Relaxed structures from a DFT study of the gas-phase insertion ZnCl2 + SiH2 → Zn(SiH2Cl)Cl

They can include metastable forms and fragments. Learned potentials proposed many of the starting structures.

A free molecule (2 Cl, 2 H, 1 Si and 1 Zn atoms, singlet), relaxed in ωB97X-D3(BJ):
6
pbc="F F F"
Zn -0.193 -1.049 1.072
Cl -0.273 -2.565 2.537
Si -0.071 0.618 -0.566
H -0.949 0.35 -1.732
H -0.392 1.971 -0.047
Cl 1.877 0.674 -1.264
